Relaxed point defects in Bi2O2S (Pnnm)

Each is one defect in a periodic cell, named by the atoms that it adds and removes. Nearby atoms may have rearranged, and its site needn't be the most stable one. Unless it was free, the lattice is the bulk crystal's, which may come from another functional.

Mg in place of one Bi atom (Bi31MgO32S16, charge -1), loosely relaxed in r2SCAN:
80
Lattice="-7.8404 0 7.6979 -7.8404 0 -7.6979 0 -11.9647 0" pbc="T T T"
Bi -9.312 -10.22 -5.788
O -7.485 -8.995 -5.797
S -5.985 -5.959 -5.811
O -8.158 -2.994 -5.785
Bi -6.315 -1.759 -5.764
O -9.469 -8.935 -3.866
O -5.543 -8.941 -3.854
Bi -7.353 -7.691 -3.93
Bi -4.368 -4.289 -3.865
O -10.129 -3.004 -3.852
S -7.872 -0.001 -3.86
Bi -11.299 -7.706 -3.839
Bi -8.288 -4.26 -3.841
O -6.206 -3.005 -3.846
S -3.954 -0.055 -3.84
Bi -13.284 -10.238 -1.912
Bi -9.318 -10.217 -1.929
Bi -5.434 -10.203 -1.91
O -11.432 -8.996 -1.934
O -7.51 -8.961 -1.927
O -3.581 -8.976 -1.906
S -9.877 -5.914 -1.94
S -5.936 -5.938 -1.935
S -2.049 -5.905 -1.928
O -12.089 -2.976 -1.924
O -8.155 -2.964 -1.927
O -4.251 -2.971 -1.929
Bi -2.389 -1.755 -1.922
Bi -10.255 -1.72 -1.93
Bi -6.305 -1.726 -1.935
S -15.633 -11.891 -0.005
S -7.805 -11.895 0.001
S -3.903 -11.928 -0.001
O -13.354 -9.02 0
O -9.497 -8.939 -0.004
O -5.559 -8.917 -0.004
O -1.534 -8.856 0.002
Mg -15.203 -8.267 0.003
Bi -11.4 -7.757 0.008
Bi -7.402 -7.687 0.006
Bi -3.393 -7.674 0.007
Bi -12.185 -4.284 -0.011
Bi -4.348 -4.25 -0.006
Bi -0.414 -4.321 -0.009
Bi -8.275 -4.228 -0.005
O -14.042 -3.025 0.002
O -10.125 -2.997 0.001
O -6.203 -2.981 -0.002
O -2.283 -3.025 0
S -11.756 -0.043 0.001
Bi -13.283 -10.244 1.905
Bi -9.319 -10.218 1.917
Bi -5.431 -10.201 1.898
O -11.432 -8.994 1.936
O -7.51 -8.962 1.931
O -3.581 -8.974 1.911
S -9.881 -5.917 1.937
S -5.94 -5.932 1.931
S -2.055 -5.899 1.927
O -12.091 -2.978 1.918
O -8.155 -2.963 1.922
O -4.249 -2.967 1.921
Bi -10.26 -1.718 1.942
Bi -6.308 -1.726 1.946
Bi -2.387 -1.749 1.932
Bi -8.283 -4.26 3.825
Bi -4.37 -4.289 3.85
O -6.205 -3 3.848
S -3.952 -0.053 3.835
O -9.465 -8.938 3.861
O -5.547 -8.943 3.851
Bi -11.296 -7.71 3.856
Bi -7.358 -7.692 3.939
O -10.129 -3.011 3.852
S -7.868 -0.004 3.853
Bi -9.314 -10.215 5.784
O -7.486 -8.99 5.801
S -5.981 -5.952 5.81
O -8.16 -2.992 5.776
Bi -6.316 -1.762 5.78

Mg in place of one Bi atom (Bi31MgO32S16, charge +1), loosely relaxed in r2SCAN:
80
Lattice="-7.8404 0 7.6979 -7.8404 0 -7.6979 0 -11.9647 0" pbc="T T T"
S -7.844 -11.905 -7.69
Bi -9.364 -10.267 -5.761
O -8.135 -3.003 -5.789
Bi -6.296 -1.781 -5.775
O -7.491 -9.084 -5.734
O -10.098 -2.995 -3.852
O -6.16 -3.006 -3.861
S -11.725 -0.026 -3.877
O -5.566 -8.961 -3.838
O -9.456 -8.907 -3.842
Bi -7.465 -7.826 -3.84
Bi -11.342 -7.726 -3.818
Bi -8.286 -4.283 -3.759
Bi -4.211 -4.191 -3.769
S -7.876 -0.041 -3.819
S -3.934 -0.035 -3.798
S -9.844 -5.855 -1.956
S -2.125 -5.875 -1.959
Bi -6.287 -1.713 -1.983
Bi -13.279 -10.305 -1.93
Bi -9.346 -10.228 -1.864
Bi -5.409 -10.223 -1.874
O -11.442 -9.026 -1.948
O -3.589 -8.971 -1.89
O -7.537 -8.935 -1.949
S -5.972 -5.907 -1.886
O -8.129 -2.96 -1.926
O -4.225 -2.965 -1.944
O -12.016 -2.903 -1.938
Bi -2.36 -1.693 -1.896
Bi -10.205 -1.617 -1.947
S -13.79 -5.997 -1.631
S -3.888 -11.872 0.019
S -7.786 -11.845 0.022
O -13.342 -9.176 -0.003
O -9.492 -8.95 0.012
O -5.575 -8.904 0.026
O -1.566 -8.926 0.031
Mg -15.247 -8.482 0.037
Bi -11.42 -7.83 0.029
Bi -3.379 -7.683 0.037
Bi -0.524 -4.278 -0.006
Bi -8.214 -4.206 0.006
Bi -4.372 -4.244 0.013
Bi -11.995 -4.131 -0.048
O -13.988 -3.004 -0.016
O -10.071 -2.925 0.004
O -6.191 -2.95 0.023
O -2.36 -2.944 0.005
S -11.671 -0.036 0.003
Bi -7.376 -7.638 0.051
S -14.174 -6.279 0.418
Bi -9.321 -10.243 1.915
Bi -5.431 -10.206 1.916
S -9.962 -5.88 1.933
S -2.094 -5.837 1.945
O -12.049 -2.956 1.923
Bi -2.337 -1.705 1.925
Bi -13.272 -10.308 1.959
O -11.473 -8.991 1.958
O -7.528 -8.951 1.987
O -3.59 -8.962 1.96
S -5.981 -5.91 1.97
O -8.147 -2.94 1.957
O -4.219 -2.943 1.972
Bi -10.24 -1.655 1.954
Bi -6.295 -1.699 1.989
S -7.882 -11.96 3.834
Bi -8.249 -4.241 3.818
Bi -4.23 -4.18 3.799
O -9.481 -8.928 3.881
O -5.567 -8.937 3.881
Bi -7.457 -7.783 3.948
Bi -11.314 -7.724 3.901
O -10.135 -3.002 3.873
O -6.177 -3.004 3.879
O -8.168 -2.933 5.747
Bi -9.362 -10.265 5.808
O -7.508 -9.061 5.803
Bi -6.305 -1.752 5.805

Mg in place of one Bi atom (Bi31MgO32S16, charge +3), loosely relaxed in r2SCAN:
80
Lattice="-7.8404 0 7.6979 -7.8404 0 -7.6979 0 -11.9647 0" pbc="T T T"
O -8.156 -3.037 -5.862
Bi -9.338 -10.284 -5.756
Bi -6.285 -1.81 -5.802
O -7.489 -9.047 -5.736
O -6.187 -3.027 -3.868
S -11.734 -0.012 -3.862
O -9.449 -8.913 -3.843
O -5.528 -8.921 -3.843
Bi -11.359 -7.77 -3.822
Bi -7.467 -7.819 -3.829
Bi -4.215 -4.169 -3.765
O -10.093 -2.968 -3.843
S -3.95 -0.09 -3.778
S -7.876 -0.022 -3.805
Bi -8.287 -4.246 -3.738
S -9.841 -5.88 -1.952
Bi -6.308 -1.693 -1.974
Bi -13.272 -10.276 -1.89
Bi -9.313 -10.249 -1.884
Bi -5.421 -10.23 -1.882
O -11.432 -8.981 -1.947
O -3.581 -8.991 -1.893
O -7.516 -8.947 -1.949
O -12.01 -2.909 -1.922
O -8.147 -2.942 -1.91
O -4.237 -2.949 -1.935
Bi -2.413 -1.662 -1.909
Bi -10.201 -1.602 -1.927
S -13.692 -6.014 -1.806
S -5.952 -5.894 -1.843
S -2.059 -5.768 -1.837
S -3.878 -11.911 0.005
S -15.596 -11.817 0.029
S -7.784 -11.844 0.012
O -13.352 -9.049 0.011
O -1.586 -8.977 0.022
O -9.467 -8.943 0.013
O -5.545 -8.925 0.022
Mg -15.308 -8.513 0.011
Bi -11.307 -7.787 0.017
Bi -3.4 -7.746 0.032
Bi -4.477 -4.275 0.018
Bi -0.73 -4.297 0.036
Bi -8.22 -4.201 0.014
Bi -11.955 -4.131 -0.022
O -13.946 -3.041 0.017
O -10.085 -2.918 0.012
O -6.214 -2.939 0.029
O -2.371 -2.916 0.034
S -11.686 -0.001 0.022
Bi -7.335 -7.644 0.05
S -14.41 -6.141 0.068
Bi -13.282 -10.263 1.918
Bi -9.303 -10.267 1.899
Bi -5.426 -10.229 1.919
S -9.914 -5.878 1.949
S -2.014 -5.799 1.909
O -12.028 -2.959 1.947
O -11.45 -8.958 1.967
O -7.51 -8.981 1.981
O -3.583 -8.984 1.956
S -5.955 -5.914 1.955
O -8.153 -2.943 1.957
O -4.23 -2.926 1.991
Bi -6.319 -1.694 2.011
Bi -2.389 -1.664 1.956
Bi -10.223 -1.638 1.989
Bi -8.253 -4.265 3.787
Bi -4.236 -4.153 3.816
S -7.914 -0.055 3.843
O -9.478 -8.97 3.878
O -5.542 -8.94 3.876
Bi -11.324 -7.788 3.876
Bi -7.463 -7.818 3.914
O -10.108 -2.993 3.894
O -6.193 -3.018 3.907
Bi -9.349 -10.303 5.796
O -7.51 -9.071 5.777
O -8.138 -3.088 5.891
Bi -6.304 -1.811 5.861

Mg in place of one Bi atom (Bi31MgO32S16, atomic moments summing to 0.6 μB), loosely relaxed in r2SCAN:
80
Lattice="-7.8404 0 7.6979 -7.8404 0 -7.6979 0 -11.9647 0" pbc="T T T"
Bi -9.328 -10.244 -5.798
O -7.488 -9.07 -5.774
O -8.139 -3.001 -5.789
Bi -6.293 -1.771 -5.769
O -5.56 -8.958 -3.855
O -9.467 -8.911 -3.866
Bi -7.422 -7.786 -3.896
O -10.111 -3.013 -3.872
O -6.175 -3.011 -3.865
S -7.898 -0.042 -3.853
Bi -11.317 -7.709 -3.839
Bi -8.259 -4.273 -3.814
Bi -4.227 -4.219 -3.806
S -3.966 -0.06 -3.822
O -7.534 -8.939 -1.957
S -9.909 -5.868 -1.951
O -8.136 -2.967 -1.955
O -4.22 -2.965 -1.957
Bi -6.284 -1.718 -1.976
Bi -13.285 -10.261 -1.911
Bi -9.335 -10.222 -1.887
Bi -5.422 -10.221 -1.88
O -11.437 -9.013 -1.933
O -3.595 -8.972 -1.899
S -5.993 -5.915 -1.945
S -2.154 -5.855 -1.943
O -12.061 -2.957 -1.947
Bi -10.237 -1.679 -1.945
Bi -2.32 -1.731 -1.912
S -13.946 -6.041 -1.542
S -7.799 -11.855 0.004
S -3.907 -11.888 0.003
S -0.03 -11.945 0
O -13.339 -9.086 0.009
O -9.488 -8.946 0.009
O -5.588 -8.911 0.009
O -1.537 -8.837 0.025
Mg -15.16 -8.228 0.038
Bi -11.434 -7.805 0.026
Bi -7.393 -7.655 0.02
Bi -3.404 -7.673 0.027
Bi -0.364 -4.322 -0.03
Bi -12.1 -4.23 -0.035
Bi -8.227 -4.206 -0.023
Bi -4.32 -4.241 -0.025
O -14.024 -3.021 -0.009
O -10.08 -2.952 -0.009
O -6.185 -2.957 -0.009
O -2.305 -2.988 -0.013
S -11.711 -0.046 -0.001
S -14.029 -6.127 1.367
Bi -13.277 -10.272 1.936
Bi -9.319 -10.221 1.918
Bi -5.435 -10.212 1.907
O -3.602 -8.97 1.935
S -9.931 -5.873 1.945
O -12.063 -2.969 1.919
O -8.138 -2.959 1.929
O -4.222 -2.959 1.93
Bi -10.243 -1.685 1.913
Bi -2.317 -1.738 1.897
O -11.438 -9.007 1.958
O -7.527 -8.934 1.976
S -6.003 -5.906 1.956
S -2.169 -5.843 1.952
Bi -6.279 -1.717 1.951
Bi -8.242 -4.264 3.773
Bi -4.243 -4.232 3.765
O -6.181 -3.002 3.845
S -3.961 -0.054 3.824
O -5.57 -8.956 3.879
O -9.463 -8.913 3.887
Bi -7.416 -7.763 3.946
Bi -11.309 -7.713 3.89
O -10.117 -3.015 3.856
S -7.886 -0.015 3.861
Bi -9.316 -10.229 5.834
O -7.489 -9.025 5.83
O -8.141 -2.986 5.756
Bi -6.29 -1.767 5.76

Mg in place of one Bi atom (Bi31MgO32S16, charge +2, atomic moments summing to 0.7 μB), loosely relaxed in r2SCAN:
80
Lattice="-7.8404 0 7.6979 -7.8404 0 -7.6979 0 -11.9647 0" pbc="T T T"
S -7.815 -11.872 -7.672
Bi -9.35 -10.271 -5.754
O -8.155 -2.994 -5.785
Bi -6.296 -1.783 -5.782
O -7.488 -9.064 -5.731
O -6.173 -3.017 -3.861
S -11.731 -0.019 -3.868
O -9.447 -8.907 -3.839
O -5.548 -8.934 -3.84
Bi -7.466 -7.817 -3.835
Bi -11.336 -7.735 -3.825
Bi -8.289 -4.247 -3.766
Bi -4.209 -4.182 -3.767
O -10.102 -2.971 -3.843
S -3.948 -0.065 -3.788
S -7.877 -0.032 -3.811
O -7.525 -8.938 -1.95
Bi -6.294 -1.704 -1.972
Bi -13.263 -10.294 -1.911
Bi -9.328 -10.236 -1.874
Bi -5.407 -10.223 -1.871
O -11.433 -9.004 -1.94
O -3.582 -8.977 -1.891
S -9.867 -5.873 -1.926
S -5.969 -5.901 -1.851
S -2.094 -5.829 -1.898
O -4.228 -2.96 -1.939
O -12.018 -2.903 -1.925
O -8.143 -2.947 -1.919
Bi -2.38 -1.681 -1.906
Bi -10.209 -1.606 -1.934
S -13.744 -6.01 -1.758
S -3.888 -11.886 0.011
S -7.784 -11.849 0.012
O -13.338 -9.125 0.012
O -9.476 -8.953 0.017
O -1.575 -8.952 0.026
O -5.557 -8.91 0.028
Mg -15.273 -8.538 0.022
Bi -11.344 -7.822 0.027
Bi -3.38 -7.706 0.039
Bi -4.406 -4.252 0.013
Bi -0.62 -4.258 0.014
Bi -8.213 -4.2 0.005
Bi -11.972 -4.113 -0.03
O -13.991 -3.029 0.005
O -10.081 -2.92 0.01
O -6.201 -2.948 0.025
O -2.361 -2.924 0.021
S -11.68 -0.026 0.021
Bi -7.351 -7.641 0.051
S -14.288 -6.259 0.174
Bi -13.265 -10.292 1.946
Bi -9.312 -10.264 1.912
Bi -5.418 -10.218 1.92
S -9.962 -5.87 1.938
S -2.056 -5.835 1.939
O -12.043 -2.957 1.932
Bi -2.365 -1.675 1.939
O -11.453 -8.984 1.971
O -7.517 -8.981 1.985
O -3.582 -8.97 1.961
S -5.977 -5.91 1.963
O -8.153 -2.94 1.954
O -4.226 -2.928 1.977
Bi -6.307 -1.694 1.996
Bi -10.239 -1.641 1.97
Bi -8.255 -4.251 3.797
Bi -4.232 -4.164 3.796
S -7.9 -0.03 3.84
O -9.48 -8.957 3.88
O -5.552 -8.94 3.88
Bi -11.313 -7.757 3.892
Bi -7.46 -7.808 3.921
O -10.13 -2.998 3.878
O -6.184 -3.009 3.889
Bi -9.358 -10.285 5.805
O -7.505 -9.077 5.786
O -8.163 -2.989 5.792
Bi -6.311 -1.776 5.83

F in place of one O atom (Bi32FO31S16, charge +1), loosely relaxed in r2SCAN:
80
Lattice="-7.8404 0 7.6979 -7.8404 0 -7.6979 0 -11.9647 0" pbc="T T T"
Bi -9.383 -10.219 -5.798
O -7.528 -8.999 -5.777
O -8.142 -2.98 -5.776
Bi -6.388 -1.655 -5.638
O -9.503 -8.965 -3.857
O -5.566 -8.978 -3.855
Bi -7.385 -7.712 -3.86
Bi -4.325 -4.252 -3.901
S -7.828 -0.08 -3.897
S -3.97 -0.081 -3.864
Bi -11.378 -7.751 -3.834
Bi -8.268 -4.244 -3.84
O -10.113 -3.005 -3.845
O -6.185 -3.006 -3.842
Bi -13.298 -10.255 -1.911
Bi -9.392 -10.201 -1.895
Bi -5.48 -10.242 -1.909
O -11.446 -8.996 -1.931
O -7.527 -8.984 -1.921
O -3.623 -8.998 -1.918
S -13.676 -6.086 -1.938
S -5.898 -6.009 -1.921
S -9.902 -5.865 -1.894
S -1.979 -5.916 -1.895
O -12.053 -2.986 -1.891
O -8.136 -2.967 -1.925
O -4.228 -2.993 -1.931
Bi -10.243 -1.707 -1.938
Bi -6.28 -1.74 -1.902
Bi -2.408 -1.734 -1.928
S -15.608 -11.92 -0.004
S -7.751 -11.887 -0.001
S -3.894 -11.943 -0.001
S -11.634 -11.839 -0.004
O -13.403 -8.97 -0.004
O -5.573 -8.957 -0.004
O -1.658 -8.953 -0.005
O -9.507 -8.95 -0.003
Bi -15.22 -7.699 0.008
Bi -11.382 -7.713 0.009
Bi -7.384 -7.684 0.008
Bi -3.508 -7.724 0.009
Bi -11.953 -4.291 -0.013
Bi -4.347 -4.274 -0.013
Bi -0.553 -4.344 -0.011
Bi -8.234 -4.249 -0.014
F -13.993 -3.069 -0.004
O -10.084 -2.995 0
O -6.179 -3.013 -0.001
O -2.29 -3.025 -0.001
Bi -13.296 -10.257 1.895
Bi -9.389 -10.205 1.879
Bi -5.482 -10.244 1.891
O -11.446 -8.995 1.934
O -7.528 -8.986 1.925
O -3.622 -8.998 1.92
S -13.678 -6.085 1.933
S -5.888 -6.015 1.916
S -9.905 -5.865 1.888
S -1.969 -5.923 1.89
O -12.055 -2.986 1.879
O -8.138 -2.969 1.914
O -4.228 -2.994 1.921
Bi -10.243 -1.708 1.946
Bi -6.283 -1.74 1.91
Bi -2.408 -1.734 1.937
O -5.567 -8.976 3.849
Bi -8.272 -4.246 3.82
O -10.115 -3.004 3.844
O -6.188 -3.008 3.842
O -9.504 -8.964 3.851
Bi -11.376 -7.751 3.85
Bi -7.383 -7.709 3.877
Bi -4.328 -4.251 3.881
S -7.823 -0.08 3.895
S -3.96 -0.08 3.858
Bi -6.394 -1.656 5.645
Bi -9.381 -10.219 5.781
O -7.527 -9.001 5.78
O -8.147 -2.977 5.765

F in place of one O atom (Bi32FO31S16, charge -1), relaxed in r2SCAN:
80
Lattice="-7.8404 0 7.6979 -7.8404 0 -7.6979 0 -11.9647 0" pbc="T T T"
S -7.829 -11.852 -7.68
Bi -6.234 -1.685 -6.071
O -7.583 -8.97 -5.76
S -9.81 -5.975 -5.757
O -8.092 -2.971 -5.846
Bi -9.513 -10.18 -5.747
S -5.755 -6.2 -5.587
S -11.678 -11.906 -3.897
Bi -7.43 -7.673 -3.868
Bi -8.184 -4.171 -3.906
O -6.16 -2.999 -3.856
S -3.864 -11.958 -3.786
S -7.845 -11.874 -3.753
O -9.543 -8.959 -3.85
O -5.62 -8.978 -3.807
Bi -11.403 -7.691 -3.759
Bi -4.379 -4.266 -3.835
O -10.053 -2.961 -3.825
Bi -13.386 -10.28 -1.994
Bi -9.36 -10.309 -1.977
Bi -6.262 -1.679 -2.005
Bi -5.515 -10.206 -1.92
O -11.537 -9.024 -1.94
O -7.567 -9 -1.897
O -3.648 -8.967 -1.908
S -9.818 -6.002 -1.91
S -1.978 -5.97 -1.923
S -5.889 -5.889 -1.911
O -8.095 -2.954 -1.926
O -4.21 -2.937 -1.92
Bi -10.159 -1.768 -1.901
Bi -2.38 -1.684 -1.89
O -11.982 -3.056 -1.779
Bi -14.056 -1.634 -1.447
S -7.883 -11.943 -0.006
O -13.51 -9.053 -0.019
O -9.534 -8.954 -0.013
O -5.614 -8.908 -0.014
O -1.677 -8.91 -0.005
Bi -15.313 -7.773 -0.011
Bi -11.398 -7.809 -0.009
Bi -7.556 -7.739 -0.006
Bi -3.551 -7.675 -0.019
Bi -11.748 -4.432 0.04
Bi -0.606 -4.365 0.012
Bi -8.045 -4.209 0.04
Bi -4.357 -4.191 0.024
F -13.952 -4.021 0.035
O -9.964 -3.019 0.032
O -2.324 -2.984 0.032
O -6.161 -2.909 0.029
S -11.892 -0.025 -0.021
S -3.879 -0.003 0.021
O -11.998 -3.035 1.825
Bi -13.406 -10.273 1.924
Bi -9.361 -10.309 1.937
Bi -5.511 -10.198 1.877
O -11.543 -9.032 1.915
O -7.574 -8.998 1.873
O -3.647 -8.964 1.892
S -9.821 -5.996 1.88
S -5.925 -5.891 1.903
O -8.09 -2.948 1.969
O -4.218 -2.923 1.964
Bi -10.166 -1.756 1.992
Bi -2.388 -1.677 1.952
Bi -6.247 -1.682 2.069
Bi -11.423 -7.709 3.739
S -7.88 -11.855 3.765
O -9.554 -8.97 3.814
O -5.627 -8.965 3.776
Bi -7.43 -7.663 3.846
Bi -4.374 -4.245 3.91
O -10.042 -2.957 3.877
O -6.159 -2.985 3.898
Bi -8.151 -4.151 3.967
S -5.782 -6.182 5.576
Bi -9.489 -10.19 5.697
O -7.591 -8.964 5.742
O -8.101 -2.964 5.895

Zr in place of one Bi atom (Bi31O32S16Zr, charge +1), loosely relaxed in r2SCAN:
80
Lattice="-7.8404 0 7.6979 -7.8404 0 -7.6979 0 -11.9647 0" pbc="T T T"
S -6.22 -6.093 -5.994
Bi -9.299 -10.217 -5.756
O -7.48 -8.972 -5.828
O -8.175 -2.992 -5.769
Bi -6.322 -1.765 -5.786
S -7.858 -11.909 -3.886
O -9.452 -8.942 -3.869
Bi -11.274 -7.712 -3.851
Bi -7.333 -7.687 -3.851
O -6.212 -3.004 -3.853
S -11.735 -11.898 -3.835
O -5.529 -8.94 -3.838
Bi -8.263 -4.24 -3.844
Bi -4.296 -4.224 -3.787
O -10.143 -2.999 -3.842
Bi -13.181 -10.313 -2.015
S -5.986 -5.917 -1.969
Bi -9.302 -10.254 -1.943
Bi -5.399 -10.222 -1.905
O -11.417 -9.01 -1.93
O -7.498 -8.993 -1.909
O -3.553 -8.982 -1.891
S -9.913 -5.947 -1.908
S -2.173 -5.82 -1.943
O -12.095 -2.998 -1.905
O -8.17 -2.97 -1.927
O -4.246 -2.959 -1.943
Bi -10.251 -1.746 -1.901
Bi -6.318 -1.73 -1.908
Bi -2.338 -1.726 -1.872
O -13.403 -9.036 -0.001
O -9.462 -8.956 -0.004
O -5.536 -8.919 -0.006
O -1.464 -8.742 0
Zr -15.093 -7.986 0.004
Bi -11.271 -7.725 0.006
Bi -7.396 -7.726 0.001
Bi -3.417 -7.668 0.007
Bi -12.163 -4.268 -0.006
Bi -8.253 -4.255 -0.006
Bi -0.394 -4.342 -0.008
Bi -4.307 -4.234 -0.007
O -14.062 -3.049 0.005
O -10.134 -3.028 0.004
O -6.201 -2.979 0.002
O -2.321 -2.991 0.001
S -11.83 -0.057 0
S -0.13 -0.122 -0.009
S -7.887 -0.033 -0.001
S -3.959 -0.015 -0.005
Bi -9.301 -10.25 1.929
Bi -5.4 -10.218 1.888
O -11.414 -9.014 1.933
O -7.497 -8.991 1.907
O -3.555 -8.98 1.892
S -9.914 -5.942 1.908
S -2.181 -5.82 1.947
O -12.096 -2.994 1.904
O -8.167 -2.968 1.923
O -4.244 -2.959 1.939
Bi -10.253 -1.743 1.913
Bi -6.314 -1.731 1.929
Bi -2.334 -1.731 1.892
Bi -13.181 -10.315 1.997
S -5.988 -5.915 1.972
S -11.736 -11.908 3.834
O -5.534 -8.941 3.829
Bi -7.335 -7.685 3.85
Bi -8.264 -4.238 3.827
Bi -4.3 -4.228 3.774
O -10.141 -3.001 3.845
S -7.843 -11.903 3.882
O -9.449 -8.942 3.861
Bi -11.275 -7.714 3.86
O -6.209 -3.003 3.857
Bi -9.297 -10.216 5.747
O -7.479 -8.959 5.832
O -8.172 -2.992 5.766
Bi -6.325 -1.764 5.806
S -6.217 -6.092 5.994

Zr in place of one Bi atom (Bi31O32S16Zr, charge -1), loosely relaxed in r2SCAN:
80
Lattice="-7.8404 0 7.6979 -7.8404 0 -7.6979 0 -11.9647 0" pbc="T T T"
S -6.012 -6.146 -5.903
O -7.588 -9.007 -5.816
Bi -6.307 -1.748 -5.831
Bi -9.436 -10.233 -5.686
O -8.139 -2.89 -5.649
O -9.536 -8.94 -3.861
O -5.588 -8.925 -3.85
Bi -8.187 -4.196 -3.871
S -7.899 -11.879 -3.825
S -11.759 -11.845 -3.831
Bi -11.363 -7.7 -3.82
Bi -7.384 -7.665 -3.842
Bi -4.227 -4.221 -3.834
O -10.1 -2.987 -3.833
O -6.151 -3.004 -3.843
Bi -13.224 -10.286 -1.984
S -5.984 -5.994 -1.971
S -2.228 -5.789 -1.987
O -4.217 -2.964 -1.962
Bi -10.172 -1.702 -1.957
Bi -9.363 -10.224 -1.908
Bi -5.485 -10.22 -1.902
O -11.473 -8.971 -1.936
O -7.559 -8.953 -1.912
O -3.633 -8.967 -1.905
S -9.896 -5.947 -1.893
O -12.01 -2.962 -1.941
O -8.119 -2.939 -1.934
Bi -6.206 -1.731 -1.937
Bi -2.223 -1.753 -1.85
S -11.766 -11.898 0.012
S -7.852 -11.891 0.003
S -4.017 -11.872 0.005
O -13.39 -9.014 0.002
O -9.529 -8.918 0.002
O -5.597 -8.903 -0.002
O -1.604 -8.859 0.01
Zr -15.254 -8.117 0.018
Bi -11.382 -7.687 0.014
Bi -7.456 -7.656 0.002
Bi -3.509 -7.711 0.012
Bi -0.316 -5.252 -0.033
Bi -12.089 -4.173 -0.016
Bi -8.218 -4.216 -0.006
Bi -4.203 -4.192 -0.014
O -10.076 -2.958 0
O -6.153 -2.956 -0.001
O -13.887 -2.92 0.002
O -2.397 -2.91 -0.004
S -0.144 -0.159 -0.002
Bi -9.358 -10.219 1.9
Bi -5.486 -10.223 1.887
O -11.469 -8.97 1.944
O -3.638 -8.967 1.912
O -7.557 -8.944 1.918
S -9.898 -5.948 1.889
O -12.015 -2.959 1.936
O -8.116 -2.933 1.927
Bi -2.224 -1.764 1.852
Bi -6.199 -1.732 1.94
Bi -13.21 -10.298 1.957
S -5.981 -5.993 1.969
S -2.204 -5.81 1.983
O -4.214 -2.967 1.954
Bi -10.187 -1.692 1.956
S -11.756 -11.851 3.838
S -7.879 -11.864 3.839
Bi -11.373 -7.702 3.839
Bi -7.388 -7.655 3.846
Bi -4.243 -4.229 3.826
O -10.105 -2.983 3.832
O -6.151 -3.003 3.84
O -9.533 -8.931 3.861
O -5.593 -8.922 3.856
Bi -8.179 -4.184 3.851
O -8.141 -2.873 5.633
Bi -9.424 -10.218 5.682
O -7.589 -8.975 5.831
Bi -6.313 -1.739 5.843
S -5.99 -6.083 5.862

Zr in place of one Bi atom (Bi31O32S16Zr, charge +2, atomic moments summing to 0.7 μB), relaxed in r2SCAN:
80
Lattice="-7.8404 0 7.6979 -7.8404 0 -7.6979 0 -11.9647 0" pbc="T T T"
O -7.506 -9.017 -5.807
O -8.169 -2.989 -5.767
Bi -6.312 -1.766 -5.789
Bi -9.338 -10.262 -5.745
S -11.715 -11.896 -3.858
S -7.859 -11.924 -3.871
O -5.548 -8.955 -3.851
O -9.441 -8.925 -3.868
Bi -11.29 -7.719 -3.859
O -6.197 -3.007 -3.866
Bi -7.388 -7.757 -3.825
Bi -8.25 -4.242 -3.828
Bi -4.252 -4.205 -3.785
O -10.126 -3.004 -3.844
Bi -13.174 -10.331 -2.01
S -5.99 -5.932 -1.961
O -4.235 -2.964 -1.952
Bi -9.324 -10.248 -1.92
Bi -5.399 -10.228 -1.906
O -11.421 -9.012 -1.935
O -7.516 -8.961 -1.946
O -3.565 -8.988 -1.904
S -9.914 -5.944 -1.915
S -2.174 -5.836 -1.94
O -12.061 -2.964 -1.913
O -8.153 -2.968 -1.936
Bi -10.222 -1.697 -1.918
Bi -6.298 -1.726 -1.925
Bi -2.329 -1.721 -1.869
S -14.088 -6.121 -1.452
S -7.852 -11.949 -0.003
O -13.415 -9.101 -0.002
O -9.445 -8.942 -0.002
O -5.563 -8.925 -0.005
O -1.5 -8.812 -0.002
Zr -15.146 -8.114 0.001
Bi -11.287 -7.746 0.006
Bi -7.372 -7.673 0.005
Bi -3.427 -7.693 0.008
Bi -4.318 -4.252 -0.009
Bi -0.414 -4.328 -0.009
Bi -12.072 -4.19 -0.004
Bi -8.216 -4.238 -0.008
O -14.037 -3.034 0.005
O -10.091 -2.98 0.002
O -6.197 -2.969 0.002
O -2.332 -2.986 0
S -0.138 -0.102 -0.005
S -11.764 -0.041 0.002
S -3.948 0 -0.007
S -14.081 -6.131 1.446
Bi -9.32 -10.247 1.911
Bi -5.402 -10.229 1.891
O -11.418 -9.013 1.938
O -7.513 -8.96 1.946
O -3.568 -8.988 1.905
S -9.915 -5.941 1.91
S -2.174 -5.841 1.943
O -12.061 -2.961 1.91
O -8.151 -2.968 1.932
O -4.234 -2.965 1.946
Bi -10.222 -1.696 1.93
Bi -6.296 -1.727 1.948
Bi -2.326 -1.727 1.885
Bi -13.174 -10.33 1.993
S -5.987 -5.934 1.962
O -5.551 -8.959 3.842
Bi -7.387 -7.756 3.834
Bi -8.249 -4.243 3.815
Bi -4.257 -4.209 3.772
O -10.124 -3.005 3.847
S -11.719 -11.903 3.853
S -7.852 -11.922 3.864
O -9.44 -8.924 3.86
Bi -11.291 -7.719 3.87
O -6.196 -3.008 3.869
Bi -9.337 -10.259 5.738
O -7.506 -9.01 5.808
O -8.165 -2.99 5.763
Bi -6.314 -1.763 5.811
